Relaxed point defects in SiSeTe3MgLi2 (Pna21)

Each is one defect in a periodic cell, named by the atoms that it adds and removes. Nearby atoms may have rearranged, and its site needn't be the most stable one. Unless it was free, the lattice is the bulk crystal's, which may come from another functional.

One interstitial Se atom (Li16Mg8Se9Si8Te24, charge -1, atomic moments summing to 0.6 μB), loosely relaxed in r2SCAN:
65
Lattice="0 7.1243 -9.3496 0 -7.1243 -9.3496 -14.1514 0 0" pbc="T T T"
Li -7.113 -0.345 -18.017
Si -13.092 1.143 -16.506
Se -8.423 1.356 -16.529
Te -12.62 -1.332 -16.439
Li -2.294 0.712 -14.437
Te -4.97 1.497 -14.368
Te -11.98 2.075 -14.429
Te -1.917 -2.059 -14.118
Mg -4.645 -2.738 -13.905
Te -8.994 -1.486 -13.924
Mg -11.666 -0.668 -13.877
Li -14.112 -3.885 -12.994
Li -14.005 3.254 -12.88
Li -6.911 0.312 -12.842
Si -0.97 -1.088 -11.991
Se -12.916 -1.744 -11.912
Te -8.747 2.206 -11.947
Te -8.66 -4.958 -11.828
Si -8.116 -2.511 -11.81
Se -5.9 -1.855 -11.822
Te -1.569 1.328 -11.765
Si -8.264 4.674 -11.816
Te -2.024 -2.138 -9.969
Li -4.715 -2.793 -9.807
Li -4.775 4.366 -9.836
Li -11.778 -0.839 -9.749
Li -11.826 6.473 -9.718
Te -9.054 -1.655 -9.627
Te -9.25 5.398 -9.625
Te -5.164 1.647 -9.467
Te -2.194 5.269 -9.483
Te -12.213 -5.013 -9.316
Te -12.192 1.961 -9.347
Te -5.187 -5.427 -9.179
Mg -9.457 -4.433 -9.161
Mg -9.453 2.615 -9.228
Mg -2.45 -6.2 -9.086
Mg -2.599 0.508 -9.132
Li -0.168 -3.234 -8.287
Li -0.157 3.808 -8.328
Li -6.816 -0.541 -8.145
Te -4.15 -1.66 -7.384
Si -6.029 2.491 -7.251
Si -13.153 1.032 -7.221
Se -8.197 1.704 -7.166
Se -1.211 1.651 -7.228
Se -1.136 -5.278 -7.063
Te -5.619 4.967 -7.136
Si -6.324 -4.847 -7.001
Te -12.66 -1.417 -7.025
Se -6.915 -2.723 -6.387
Li -2.64 0.166 -5.654
Li -9.25 -4.024 -5.35
Li -9.397 2.863 -5.179
Te -4.949 1.657 -5.106
Te -12.126 2.051 -5.141
Mg -4.863 -2.792 -4.678
Te -9.321 -1.25 -4.393
Mg -12.024 -0.646 -4.37
Te -2.064 -2.194 -4.323
Li -6.958 0.33 -3.709
Se -6.047 -1.803 -2.518
Te -1.689 1.396 -2.389
Se -13.111 -1.689 -2.308
Si -1.185 -1.053 -2.296

One interstitial Te atom (Li16Mg8Se8Si8Te25, charge -2), loosely relaxed in r2SCAN:
65
Lattice="0 7.1243 -9.3496 0 -7.1243 -9.3496 -14.1514 0 0" pbc="T T T"
Li -7.177 -0.229 -17.77
Te -12.658 -1.483 -16.561
Si -13.013 1 -16.616
Li -2.239 0.603 -14.538
Te -4.969 1.521 -14.533
Te -11.922 1.747 -14.438
Te -8.928 -1.613 -14.224
Mg -4.528 -2.872 -13.961
Te -1.814 -2.207 -14.014
Mg -11.662 -0.986 -13.973
Li -7.008 0.276 -13.144
Li -13.921 3.03 -12.943
Li -13.67 -4.119 -12.647
Si -7.995 -2.502 -12.057
Se -5.787 -1.816 -12.001
Si -0.953 -1.255 -11.864
Te -8.602 -4.901 -11.759
Se -12.869 -1.835 -11.844
Te -1.532 1.171 -11.827
Te -8.634 2.116 -11.751
Si -8.212 4.579 -11.665
Se -5.996 5.26 -11.684
Te -9.027 -1.425 -10.058
Li -11.736 6.269 -9.895
Li -4.675 -2.724 -9.837
Li -4.6 4.174 -9.811
Te -1.92 -2.122 -9.71
Li -11.758 -0.952 -9.723
Te -2.144 5.441 -9.572
Te -12.138 -5.314 -9.491
Te -9.197 5.334 -9.473
Te -5.053 -5.509 -9.39
Mg -2.278 -6.025 -9.27
Te -4.985 1.403 -9.322
Te -12.161 1.738 -9.298
Mg -2.232 0.673 -9.066
Mg -9.472 2.549 -9.121
Li -13.978 3.974 -9.127
Mg -9.704 -3.934 -9.005
Li -7.153 -0.335 -8.416
Li -13.909 -3.014 -7.894
Se -1.217 2.533 -7.541
Se -8.205 -5.218 -7.253
Si -6.006 -4.586 -7.261
Te -11.318 -2.14 -7.317
Si -5.944 2.387 -7.205
Te -5.479 4.865 -7.186
Se -1.023 -5.308 -7.132
Te -5.524 -2.131 -7.073
Si -13.449 1.315 -7.139
Se -8.126 1.655 -7.111
Te -0.504 -0.727 -6.252
Li -9.693 -3.751 -5.682
Li -2.126 1.391 -5.443
Te -11.985 1.945 -5.155
Te -4.878 1.493 -5.086
Li -9.313 2.733 -5.102
Mg -12.065 -0.938 -4.848
Mg -4.937 -2.885 -4.418
Te -9.165 -1.412 -4.297
Te -2.209 -2.661 -4.127
Li -6.965 0.279 -3.577
Te -1.599 1.329 -2.663
Se -13.106 -1.83 -2.512
Si -1.176 -1.154 -2.448

One interstitial Te atom (Li16Mg8Se8Si8Te25, charge -1, atomic moments summing to 0.6 μB), loosely relaxed in r2SCAN:
65
Lattice="0 7.1243 -9.3496 0 -7.1243 -9.3496 -14.1514 0 0" pbc="T T T"
Li -7.179 -0.252 -17.7
Si -13.056 0.999 -16.611
Te -12.669 -1.478 -16.522
Li -2.265 0.548 -14.605
Te -4.975 1.49 -14.551
Te -11.97 1.808 -14.464
Te -8.943 -1.546 -14.156
Te -1.847 -2.236 -13.983
Mg -4.564 -2.901 -13.904
Mg -11.68 -0.928 -13.942
Li -6.978 0.293 -13.083
Li -13.915 3.1 -12.95
Li -13.795 -4.026 -12.747
Si -8.019 -2.495 -12.01
Se -5.813 -1.827 -11.939
Si -0.99 -1.202 -11.864
Te -1.551 1.233 -11.922
Te -8.608 -4.917 -11.799
Se -12.91 -1.802 -11.838
Te -8.687 2.146 -11.824
Si -8.189 4.595 -11.697
Se -5.967 5.237 -11.707
Te -9.065 -1.481 -9.967
Li -4.674 -2.744 -9.79
Li -11.759 -0.853 -9.8
Li -4.676 4.195 -9.772
Li -11.753 6.278 -9.81
Te -1.947 -2.015 -9.683
Te -2.153 5.327 -9.578
Te -12.167 -5.274 -9.474
Te -9.178 5.374 -9.515
Te -5.097 -5.537 -9.399
Te -5.062 1.433 -9.359
Te -12.14 1.81 -9.307
Mg -2.355 -6.153 -9.245
Mg -9.618 -4.111 -9.155
Mg -2.311 0.783 -9.226
Mg -9.433 2.595 -9.163
Li -14.01 3.936 -9
Li -7.164 -0.336 -8.374
Li -13.87 -3.185 -8.234
Se -1.224 2.322 -7.432
Si -6.03 -4.602 -7.26
Te -11.324 -1.956 -7.329
Se -1.067 -5.319 -7.175
Se -8.24 -5.223 -7.237
Si -5.955 2.403 -7.205
Te -5.534 -2.148 -7.06
Si -13.333 1.286 -7.139
Se -8.144 1.694 -7.123
Te -5.493 4.877 -7.13
Te -0.086 -0.945 -6.336
Li -9.705 -3.763 -5.652
Li -2.149 1.161 -5.362
Te -4.889 1.472 -5.102
Te -11.98 2.018 -5.12
Li -9.312 2.807 -5.137
Mg -11.897 -0.814 -4.638
Mg -4.893 -2.934 -4.423
Te -9.092 -1.38 -4.358
Te -2.166 -2.557 -4.22
Li -6.894 0.282 -3.54
Te -1.589 1.304 -2.614
Se -13.072 -1.823 -2.436
Si -1.147 -1.171 -2.424

One interstitial Li atom (Li17Mg8Se8Si8Te24, charge +1), relaxed in r2SCAN:
65
Lattice="0 7.1243 -9.3496 0 -7.1243 -9.3496 -14.1514 0 0" pbc="T T T"
Te -12.578 -1.379 -16.476
Si -13.052 1.085 -16.544
Li -7.215 -0.218 -15.109
Li -2.276 0.67 -14.509
Li -9.354 2.833 -14.54
Te -4.956 1.532 -14.426
Te -12.007 2.006 -14.437
Te -1.938 -2.084 -14.017
Te -9.202 -1.668 -13.975
Mg -4.641 -2.747 -13.89
Mg -11.84 -0.726 -13.838
Li -14.016 -3.861 -12.967
Li -14.035 3.257 -13.029
Si -8.13 -2.477 -11.857
Se -5.939 -1.748 -11.885
Si -1.109 -1.073 -11.862
Si -8.218 4.621 -11.877
Te -8.494 -4.971 -11.761
Se -13.049 -1.712 -11.804
Li -6.241 0.846 -11.837
Te -1.61 1.391 -11.815
Te -8.659 2.137 -11.838
Li -4.781 -2.735 -9.811
Li -11.848 -0.685 -9.789
Li -4.733 4.245 -9.842
Te -9.259 5.541 -9.772
Li -11.901 6.44 -9.817
Te -2.129 -1.979 -9.739
Te -9.183 -1.6 -9.738
Te -2.126 5.133 -9.739
Te -4.954 -5.493 -9.322
Te -12.183 -5.05 -9.341
Te -5.05 1.503 -9.274
Te -12.226 2.069 -9.322
Mg -2.293 -6.372 -9.179
Mg -9.485 -4.353 -9.208
Mg -2.312 0.752 -9.159
Mg -9.534 2.799 -9.213
Li -6.966 6.87 -9.064
Li -0.112 -3.269 -8.366
Li -0.128 3.859 -8.327
Li -7.26 -0.322 -8.24
Se -8.143 -5.381 -7.215
Si -5.958 -4.616 -7.202
Si -13.078 1.074 -7.169
Se -8.253 1.834 -7.185
Si -6.074 2.527 -7.196
Te -5.582 5.02 -7.192
Se -1.103 -5.367 -7.144
Te -5.528 -2.155 -7.062
Te -12.603 -1.39 -7.127
Se -1.131 1.75 -7.122
Li -2.339 0.658 -5.153
Te -4.984 1.649 -5.105
Li -9.409 2.716 -5.068
Te -12.055 1.965 -5.039
Te -9.09 -1.523 -4.667
Te -1.998 -2.101 -4.642
Mg -4.687 -2.817 -4.457
Mg -11.801 -0.774 -4.497
Li -6.963 0.227 -3.797
Se -13.048 -1.764 -2.477
Se -5.998 -1.826 -2.452
Si -1.1 -1.095 -2.52
Te -1.592 1.37 -2.487

One interstitial Mg atom (Li16Mg9Se8Si8Te24, charge +2), relaxed in r2SCAN:
65
Lattice="0 7.1243 -9.3496 0 -7.1243 -9.3496 -14.1514 0 0" pbc="T T T"
Te -12.533 -1.328 -16.459
Si -13.049 1.136 -16.499
Mg -8.068 -0.851 -16.35
Li -2.308 0.689 -14.458
Te -12.055 2.046 -14.362
Li -9.397 2.769 -14.371
Te -4.976 1.575 -14.303
Te -1.949 -2.075 -14.006
Te -9.305 -1.723 -13.986
Mg -4.639 -2.748 -13.856
Mg -11.954 -0.68 -13.786
Li -14.094 -3.855 -12.893
Li -14.093 3.262 -12.946
Si -8.082 -2.499 -11.881
Li -6.264 0.81 -11.897
Te -8.518 -5.008 -11.8
Se -5.922 -1.785 -11.843
Se -13.104 -1.704 -11.755
Si -1.166 -1.069 -11.828
Te -1.663 1.39 -11.768
Si -8.213 4.641 -11.775
Te -8.649 2.174 -11.676
Te -9.218 -1.607 -9.821
Li -11.885 -0.624 -9.794
Li -4.784 4.282 -9.842
Li -11.965 6.54 -9.811
Li -4.838 -2.753 -9.698
Te -2.185 -2.001 -9.717
Te -2.166 5.108 -9.688
Te -9.272 5.631 -9.625
Te -12.229 -4.979 -9.31
Te -5.064 1.508 -9.269
Te -12.255 2.124 -9.273
Te -4.973 -5.498 -9.155
Mg -9.533 -4.339 -9.209
Mg -2.313 -6.413 -9.087
Mg -2.343 0.723 -9.119
Mg -9.583 2.807 -9.099
Li -7.273 -0.283 -8.371
Li -0.175 -3.23 -8.298
Li -0.149 3.892 -8.251
Si -6.057 2.484 -7.17
Te -5.592 5.003 -7.157
Se -8.27 -5.358 -7.12
Se -1.109 -5.369 -7.086
Si -6.037 -4.659 -7.053
Te -12.583 -1.367 -7.137
Si -13.12 1.087 -7.143
Se -8.25 1.804 -7.122
Se -1.17 1.751 -7.1
Te -5.718 -2.167 -6.993
Li -2.297 0.679 -5.092
Te -4.951 1.64 -5.085
Li -9.521 2.635 -5.066
Te -12.15 1.972 -4.992
Te -1.984 -2.073 -4.621
Mg -4.658 -2.79 -4.468
Te -9.244 -1.575 -4.511
Mg -11.951 -0.767 -4.463
Li -7.081 0.144 -4.21
Se -6.026 -1.731 -2.466
Si -1.156 -1.085 -2.459
Se -13.102 -1.747 -2.402
Te -1.663 1.375 -2.388
Li -6.947 0.252 -1.004

One interstitial Mg atom (Li16Mg9Se8Si8Te24, charge +1, atomic moments summing to 0.5 μB), relaxed in r2SCAN:
65
Lattice="0 7.1243 -9.3496 0 -7.1243 -9.3496 -14.1514 0 0" pbc="T T T"
Si -13.116 1.109 -16.481
Te -12.7 -1.362 -16.394
Mg -8.093 -0.801 -16.309
Li -2.317 0.697 -14.457
Te -12.064 2.019 -14.373
Li -9.404 2.796 -14.361
Te -4.96 1.597 -14.304
Te -1.971 -2.065 -13.978
Te -9.293 -1.739 -13.963
Mg -4.667 -2.743 -13.842
Mg -11.921 -0.706 -13.787
Li -14.081 -3.842 -12.909
Li -14.038 3.278 -12.913
Li -6.313 0.789 -11.929
Si -8.282 4.622 -11.881
Te -8.533 -5.034 -11.773
Si -8.105 -2.516 -11.84
Se -5.935 -1.791 -11.819
Si -1.152 -1.061 -11.819
Te -1.636 1.401 -11.767
Se -13.093 -1.706 -11.744
Te -8.696 2.079 -11.732
Li -4.838 4.336 -9.879
Te -9.223 -1.643 -9.76
Li -11.857 -0.618 -9.779
Li -4.826 -2.798 -9.734
Te -2.191 -1.978 -9.713
Te -2.181 5.126 -9.715
Li -11.873 6.454 -9.693
Te -9.209 5.68 -9.436
Te -12.241 -5.037 -9.283
Te -5.077 1.55 -9.285
Te -5.009 -5.531 -9.175
Mg -9.537 -4.382 -9.181
Te -12.218 2.128 -9.25
Mg -9.515 2.88 -9.156
Mg -2.336 -6.392 -9.104
Mg -2.365 0.751 -9.126
Li -0.172 -3.239 -8.331
Li -7.273 -0.283 -8.344
Li -0.179 3.861 -8.316
Si -6.06 2.514 -7.173
Se -8.24 -5.301 -7.08
Se -1.16 -5.329 -7.093
Si -6.011 -4.635 -7.058
Te -12.635 -1.366 -7.141
Si -13.125 1.092 -7.144
Se -8.244 1.829 -7.144
Se -1.177 1.769 -7.105
Te -5.587 5.027 -7.132
Te -5.617 -2.156 -7.038
Li -2.313 0.687 -5.097
Te -4.966 1.645 -5.087
Li -9.504 2.637 -5.06
Te -12.147 1.957 -4.988
Te -9.211 -1.565 -4.736
Te -1.931 -2.063 -4.624
Mg -4.623 -2.767 -4.476
Mg -11.877 -0.793 -4.476
Li -7.089 0.133 -4.168
Se -6.027 -1.754 -2.546
Si -1.117 -1.068 -2.461
Se -13.061 -1.716 -2.382
Te -1.644 1.391 -2.401
Li -6.982 0.135 -1

One interstitial Si atom (Li16Mg8Se8Si9Te24, charge +4), loosely relaxed in r2SCAN:
65
Lattice="0 7.1243 -9.3496 0 -7.1243 -9.3496 -14.1514 0 0" pbc="T T T"
Li -7.216 -0.401 -17.667
Si -13.011 1.317 -16.379
Te -13.32 -1.162 -16.223
Li -9.256 2.904 -14.521
Li -2.207 0.616 -14.39
Te -4.854 1.448 -14.44
Te -11.911 2.088 -14.267
Te -9.155 -1.485 -13.983
Mg -11.793 -0.705 -13.866
Mg -5.053 -2.857 -13.778
Li -14.11 -3.686 -13.548
Te -2.279 -2.139 -13.5
Li -7.035 0.307 -13.122
Li -13.211 2.681 -11.863
Si -8.234 4.613 -11.9
Te -8.826 -4.932 -11.761
Si -8.332 -2.46 -11.805
Se -13.048 -1.832 -11.788
Se -6.136 -1.764 -11.772
Te -8.746 2.151 -11.834
Te -1.504 1.405 -11.69
Si -1.042 -1.044 -11.639
Li -13.842 -3.883 -10.44
Te -2.222 5.189 -9.986
Li -11.802 -0.737 -9.874
Li -5.049 -2.958 -9.82
Li -4.931 4.2 -9.818
Te -9.229 5.553 -9.775
Te -9.253 -1.554 -9.625
Li -11.892 6.277 -9.598
Mg -2.492 -6.283 -9.361
Te -5.162 -5.693 -9.393
Te -2.221 -1.949 -9.313
Te -5.256 1.459 -9.335
Te -12.081 1.993 -9.266
Te -11.918 -5.225 -9.198
Mg -9.333 2.83 -9.173
Mg -9.272 -4.292 -9.078
Mg -2.581 0.949 -9.127
Li -0.155 3.849 -8.63
Li -7.258 -0.307 -8.191
Si -5.926 -4.739 -7.183
Si -13.209 1.12 -7.191
Se -1.196 1.898 -7.17
Si -6.03 2.493 -7.166
Se -8.117 -5.405 -7.092
Se -1.119 -4.952 -7.144
Te -5.488 -2.25 -7.112
Te -12.862 -1.539 -7.133
Se -8.235 1.857 -7.101
Te -5.428 4.941 -7.111
Si -1.055 -2.573 -7.048
Li -2.446 1.115 -5.111
Te -12.037 1.84 -5.1
Li -9.402 2.905 -5.121
Te -5.083 1.545 -5.025
Te -2.223 -1.764 -4.852
Te -8.999 -1.468 -4.728
Mg -4.928 -2.98 -4.495
Mg -11.656 -0.855 -4.421
Li -7.036 0.328 -3.536
Si -0.896 -1.07 -2.585
Se -6.018 -1.86 -2.487
Te -1.348 1.427 -2.544
Se -12.934 -1.846 -2.44

One interstitial Si atom (Li16Mg8Se8Si9Te24, charge +3, atomic moments summing to 0.6 μB), loosely relaxed in r2SCAN:
65
Lattice="0 7.1243 -9.3496 0 -7.1243 -9.3496 -14.1514 0 0" pbc="T T T"
Li -7.224 -0.334 -17.678
Si -13.014 1.263 -16.42
Te -13.016 -1.235 -16.291
Li -9.289 2.92 -14.504
Li -2.268 0.808 -14.42
Te -4.923 1.508 -14.412
Te -11.95 2.086 -14.313
Te -9.077 -1.498 -14.021
Mg -11.709 -0.687 -13.856
Mg -4.908 -2.82 -13.815
Te -2.185 -2.021 -13.84
Li -14.1 -3.7 -13.564
Li -7.014 0.304 -13.042
Se -13.067 -1.813 -11.886
Li -13.266 2.696 -11.878
Si -8.262 4.614 -11.852
Te -8.77 -4.921 -11.779
Si -8.251 -2.463 -11.841
Se -6.048 -1.791 -11.784
Si -1.088 -1.034 -11.839
Te -8.757 2.153 -11.817
Te -1.546 1.431 -11.739
Se -12.976 5.294 -11.694
Li -13.95 -3.764 -10.349
Li -4.915 -2.907 -9.809
Li -11.873 -0.889 -9.839
Li -4.861 4.227 -9.803
Te -2.191 5.268 -9.772
Te -9.219 -1.515 -9.698
Te -9.242 5.501 -9.697
Te -2.146 -2.007 -9.609
Li -11.861 6.331 -9.595
Te -5.154 -5.647 -9.364
Mg -2.464 -6.199 -9.258
Te -5.235 1.472 -9.331
Te -12.12 1.866 -9.271
Te -11.954 -5.17 -9.207
Mg -2.568 0.836 -9.179
Mg -9.298 -4.241 -9.11
Mg -9.394 2.764 -9.145
Li -0.137 3.82 -8.542
Li -7.227 -0.311 -8.227
Si -5.938 -4.676 -7.177
Si -13.247 1.015 -7.2
Se -1.231 1.807 -7.188
Si -6.043 2.486 -7.163
Se -8.141 -5.315 -7.107
Se -1.115 -5.033 -7.134
Te -5.453 -2.205 -7.105
Te -12.956 -1.615 -7.104
Se -8.241 1.812 -7.087
Te -5.5 4.939 -7.132
Si -1.242 -2.582 -7.032
Li -2.419 0.983 -5.082
Te -12.072 1.757 -5.129
Li -9.446 2.876 -5.123
Te -5.054 1.571 -5.028
Te -9.061 -1.462 -4.661
Te -2.167 -1.83 -4.622
Mg -4.89 -2.903 -4.458
Mg -11.769 -0.959 -4.43
Li -7.027 0.321 -3.573
Te -1.374 1.474 -2.469
Se -6.049 -1.851 -2.448
Si -0.949 -1.034 -2.436

Se in place of one Li atom (Li15Mg8Se9Si8Te24, charge +1), relaxed in r2SCAN:
64
Lattice="0 7.1243 -9.3496 0 -7.1243 -9.3496 -14.1514 0 0" pbc="T T T"
Te -12.614 -1.324 -16.471
Si -13.109 1.123 -16.512
Te -4.962 1.546 -14.487
Li -2.329 0.663 -14.435
Te -12.108 1.941 -14.24
Te -9.003 -1.592 -14.09
Te -1.935 -2.075 -13.989
Mg -4.655 -2.788 -13.865
Mg -11.675 -0.949 -13.848
Li -7.027 0.291 -13.117
Li -14.024 -3.837 -12.965
Li -0.001 3.415 -12.975
Si -8.154 -2.515 -11.907
Se -5.964 -1.805 -11.864
Si -1.058 -1.066 -11.864
Te -8.634 -4.996 -11.757
Se -12.997 -1.72 -11.79
Te -1.528 1.403 -11.8
Si -8.24 4.463 -11.817
Te -8.632 2.038 -11.595
Li -11.837 -0.512 -9.86
Li -4.819 4.132 -9.856
Li -4.772 -2.748 -9.81
Te -9.241 -1.562 -9.828
Te -9.253 5.573 -9.809
Li -11.882 6.527 -9.812
Te -2.107 -1.963 -9.749
Te -2.198 5.133 -9.736
Te -4.932 -5.577 -9.42
Te -12.159 2.216 -9.259
Te -12.195 -4.95 -9.225
Te -5.059 1.412 -9.245
Mg -2.289 -6.387 -9.116
Mg -9.465 -4.257 -9.119
Mg -2.339 0.77 -9.146
Mg -9.415 2.848 -9.046
Li -6.938 6.656 -8.79
Li -7.234 -0.259 -8.481
Li -0.157 -3.178 -8.262
Li -0.174 3.901 -8.331
Se -8.07 -5.626 -7.455
Si -5.978 -4.723 -7.281
Te -12.565 -1.289 -7.175
Si -13.066 1.178 -7.171
Se -1.142 -5.323 -7.061
Te -5.692 -2.236 -7.148
Se -8.177 1.735 -7.087
Se -1.126 1.8 -7.121
Si -5.978 2.425 -7.131
Te -5.518 4.895 -7.147
Se -9.832 -4.056 -5.7
Li -2.294 0.746 -5.113
Li -9.31 2.755 -5.076
Te -4.918 1.581 -4.997
Te -12.016 2.044 -5.03
Te -9.318 -1.746 -4.655
Mg -4.76 -2.821 -4.558
Te -2.045 -2.032 -4.636
Mg -12.001 -0.68 -4.512
Li -6.27 0.735 -2.688
Se -6.062 -1.891 -2.514
Si -1.166 -1.051 -2.487
Se -13.095 -1.689 -2.444
Te -1.564 1.417 -2.405

Se in place of one Li atom (Li15Mg8Se9Si8Te24, charge -1), loosely relaxed in r2SCAN:
64
Lattice="0 7.1243 -9.3496 0 -7.1243 -9.3496 -14.1514 0 0" pbc="T T T"
Li -7.177 -0.252 -17.671
Si -12.858 0.975 -16.385
Te -12.363 -1.469 -16.292
Se -0.948 1.327 -16.25
Li -2.43 0.625 -14.389
Te -4.966 1.652 -14.427
Li -9.246 2.887 -14.449
Te -11.835 1.962 -14.307
Te -1.988 -2.069 -13.992
Te -9.006 -1.508 -13.968
Mg -4.685 -2.826 -13.807
Mg -11.681 -0.769 -13.61
Li -13.943 3.355 -13.242
Li -13.963 -3.751 -13.101
Li -6.917 0.259 -13.033
Si -1.09 -0.984 -11.918
Te -1.481 1.509 -11.91
Si -8.055 4.67 -11.873
Te -8.564 -4.97 -11.798
Si -8.145 -2.489 -11.821
Se -5.928 -1.827 -11.782
Te -8.515 2.2 -11.785
Se -13.102 -1.741 -11.655
Te -2.453 -1.555 -9.858
Li -4.833 -2.975 -9.797
Te -9.34 -1.567 -9.823
Li -4.661 4.466 -9.763
Te -9.101 5.574 -9.763
Te -2.015 5.37 -9.718
Li -11.827 6.195 -9.74
Te -5.048 1.67 -9.367
Te -12.177 2.266 -9.376
Te -5.064 -5.695 -9.309
Mg -2.196 -5.919 -9.242
Te -12.057 -5.266 -9.247
Mg -9.431 -4.289 -9.198
Li -13.397 -2.814 -9.234
Mg -2.282 1.21 -9.227
Mg -9.471 2.841 -9.201
Li -7.255 -0.28 -8.511
Se -1.518 -3.543 -8.353
Li -0.032 4.019 -8.281
Si -12.923 1.205 -7.255
Se -8.177 -5.273 -7.172
Si -5.973 -4.612 -7.233
Te -5.56 -2.13 -7.183
Se -8.172 1.826 -7.198
Si -5.984 2.546 -7.22
Te -12.448 -1.228 -7.138
Se -1.005 1.884 -7.132
Te -5.523 5.011 -7.059
Li -2.231 0.686 -5.256
Te -4.901 1.58 -5.142
Te -11.925 2.091 -5.082
Li -9.286 2.871 -5.133
Te -1.913 -2.05 -4.706
Mg -4.623 -2.73 -4.574
Te -9.009 -1.48 -4.637
Mg -11.718 -0.653 -4.526
Li -6.909 0.295 -3.741
Si -1.036 -1.025 -2.57
Te -1.499 1.441 -2.63
Se -5.854 -1.757 -2.521
Se -12.983 -1.706 -2.547

Se in place of one Mg atom (Li16Mg7Se9Si8Te24, charge +2), loosely relaxed in r2SCAN:
64
Lattice="0 7.1243 -9.3496 0 -7.1243 -9.3496 -14.1514 0 0" pbc="T T T"
Li -7.074 -0.371 -17.798
Si -13.256 1.005 -16.609
Te -12.732 -1.429 -16.419
Se -8.035 1.693 -16.406
Se -1.251 1.743 -16.323
Te -11.95 2.084 -14.746
Li -2.302 0.524 -14.373
Te -4.815 1.612 -14.385
Te -9.068 -1.415 -14.111
Te -2.054 -2.187 -13.94
Mg -11.76 -0.606 -13.88
Mg -4.776 -2.863 -13.828
Li -13.983 -3.689 -13.268
Li -14.031 3.24 -13.236
Li -6.882 0.335 -13.083
Si -8.253 -2.33 -11.951
Te -8.698 2.175 -12.003
Se -13.018 -1.726 -11.919
Si -1.081 -1.102 -11.879
Si -8.138 4.623 -11.873
Se -6.026 -1.821 -11.837
Te -1.503 1.383 -11.831
Se -12.867 5.149 -11.786
Se -5.92 5.242 -11.758
Te -8.954 -4.765 -11.63
Te -0.749 -5.693 -11.123
Te -9.318 -1.249 -9.936
Li -4.824 -2.852 -9.823
Te -2.148 -1.997 -9.77
Li -12.054 -0.772 -9.798
Li -4.777 4.101 -9.792
Te -2.113 5.093 -9.674
Te -9.117 5.434 -9.691
Li -11.745 6.106 -9.694
Te -12.522 -5.301 -9.627
Te -5.069 -5.654 -9.382
Te -5.135 1.386 -9.266
Te -12.15 1.997 -9.314
Mg -9.407 2.651 -9.322
Mg -2.395 0.751 -9.237
Se -8.879 -3.954 -9.053
Mg -2.49 -6.499 -8.903
Li -0.076 3.758 -8.414
Li -7.235 -0.364 -8.325
Li -0.635 -2.957 -7.689
Si -5.849 -4.68 -7.172
Si -13.061 1.014 -7.192
Se -1.107 1.732 -7.221
Se -8.245 1.772 -7.199
Si -6.042 2.433 -7.167
Te -5.46 -2.204 -7.119
Te -12.583 -1.457 -7.084
Te -5.487 4.885 -7.122
Li -9.66 3.181 -5.698
Li -2.546 0.767 -5.452
Li -9.302 -4.027 -5.307
Te -12.034 1.927 -5.067
Te -5.124 1.524 -4.976
Te -8.953 -1.304 -4.58
Mg -4.643 -2.742 -4.462
Te -1.948 -1.726 -4.468
Mg -11.701 -0.812 -4.467
Li -6.976 0.384 -3.225
Si -0.831 -1.161 -2.294

Se in place of one Mg atom (Li16Mg7Se9Si8Te24, charge -2), relaxed in r2SCAN:
64
Lattice="0 7.1243 -9.3496 0 -7.1243 -9.3496 -14.1514 0 0" pbc="T T T"
Li -7.303 -0.172 -17.599
Si -13.105 1.164 -16.564
Te -12.698 -1.339 -16.498
Se -7.941 1.758 -16.003
Li -2.135 0.662 -14.433
Te -11.976 2.013 -14.426
Te -9.166 -1.559 -14.324
Te -4.702 1.481 -14.149
Te -1.99 -2.113 -14.009
Mg -11.787 -0.735 -13.918
Mg -4.705 -2.884 -13.849
Li -7.325 0.561 -13.763
Li -14.014 -3.859 -13.058
Li -13.896 3.278 -12.909
Si -8.252 -2.503 -12.184
Se -6.06 -1.869 -11.953
Te -8.797 -4.891 -11.898
Se -13.021 -1.779 -11.889
Si -1.082 -1.133 -11.861
Te -8.538 2.174 -11.786
Si -8.138 4.615 -11.847
Te -1.432 1.358 -11.748
Te -9.307 -1.106 -10.32
Te -2.212 -2.057 -9.825
Li -11.986 -0.861 -9.762
Li -4.773 4.23 -9.763
Li -6.123 -3.038 -9.65
Te -2.111 5.179 -9.652
Te -9.175 5.462 -9.697
Li -11.719 6.608 -9.711
Te -5.034 1.459 -9.359
Te -12.108 1.994 -9.297
Te -12.019 -4.954 -9.185
Mg -2.389 0.657 -9.177
Mg -9.337 2.669 -9.191
Mg -2.404 -6.308 -9.136
Te -5.112 -5.686 -9.138
Se -8.516 -2.804 -8.595
Li -0.126 -3.371 -8.543
Li -0.08 3.796 -8.388
Si -13.056 1.034 -7.175
Se -1.116 1.688 -7.167
Si -5.942 2.346 -7.213
Se -1.17 -5.301 -7.119
Te -12.671 -1.453 -7.067
Li -7.647 -1 -7.091
Se -8.146 1.654 -7.146
Te -5.573 4.844 -7.122
Si -5.787 -4.722 -6.888
Te -5.159 -2.255 -6.919
Li -9.995 -3.705 -6.744
Li -9.324 2.762 -5.185
Li -2.254 0.643 -5.095
Te -4.896 1.484 -5.064
Te -12.015 1.959 -5.076
Te -9.084 -1.453 -4.593
Te -1.888 -2.101 -4.507
Mg -11.776 -0.758 -4.442
Mg -4.582 -2.891 -4.29
Li -7.006 0.423 -3.575
Se -5.943 -1.765 -2.426
Si -1.008 -1.07 -2.401
Te -1.503 1.394 -2.404
Se -12.94 -1.7 -2.339
